Tetragonal Sr4Cu4ScAl3N4 from first principles

Sr4Cu4ScAl3N4 was modelled from SrCuGaN (P4/nmm; itself a constructed crystal) by replacing Ga by Al, then replacing 25% of the Al by Sc in an ordered pattern.

How was it computed?
r2SCAN: meta-GGA DFT (our DFT code), gave the structure
HSE06: hybrid DFT (our DFT code), relaxed for itself
PBEsol: plane-wave DFT (our DFT code), relaxed for itself

Computing times, on virtual CPUs of a shared AMD EPYC server
Method | k-points | One run
r2SCAN (our DFT code) | 6×6×6 | 2.8 min on 1 CPU
r2SCAN (VASP) | 6×6×6 | not given
PBEsol (our DFT code) | 6×6×6 | 96 s on 1 CPU
r2SCAN+D3(BJ)-ATM+SOC (our DFT code) | 6×6×6 | 2.2 min on 4 CPUs
HSE06 (our DFT code) | 6×6×6 | 88 s on 12 CPUs
One run is the wall time to compute the 16-atom cell from scratch, at fixed geometry with those k-points, plus any analysis of its bands, orbitals and charges, which differs between methods.

HSE06 tends to make a metal's bands too wide and its moments too large, so a GGA is often nearer to measurement. The density of states is a broadened average over interpolated bands, and can be 20% or more from the value at the Fermi level itself.

What does the calculation predict?
Property | Method and value
Formation energy (eV/atom) | r2SCAN gives −0.583, HSE06 gives −0.471, PBEsol gives −0.516
Volume per atom (Å³) | r2SCAN gives 17.85, HSE06 gives 18.03, PBEsol gives 17.41
Bulk modulus (GPa) | PBEsol gives 78
Density of states within 0.4 eV of E_F (states/eV per atom) | r2SCAN gives 0.26, HSE06 gives 0.19, PBEsol gives 0.27

It has no band gap in r2SCAN. It has none in HSE06 either. The machine-learned potential SevenNet-0 has no result, as it relaxes the crystal to another structure.

What is known of its stability?
At 0 K, PBEsol finds no imaginary vibration at the zone centre.

Where are the atoms?
Tetragonal, I4mm (No. 107), with a = 5.382 Å, c = 19.720 Å
N 2a (0, 0, 0.0717), 2a (0, 0, 0.5691), 4b (0, 1/2, 0.4271)
Cu 8c (0.271, 0.271, 0.2559)
Sc 2a (0, 0, 0.1681)
Al 2a (0, 0, 0.6604), 4b (0, 1/2, 0.3363)
Sr 2a (0, 0, 0.9330), 2a (0, 0, 0.4329), 4b (0, 1/2, 0.0572)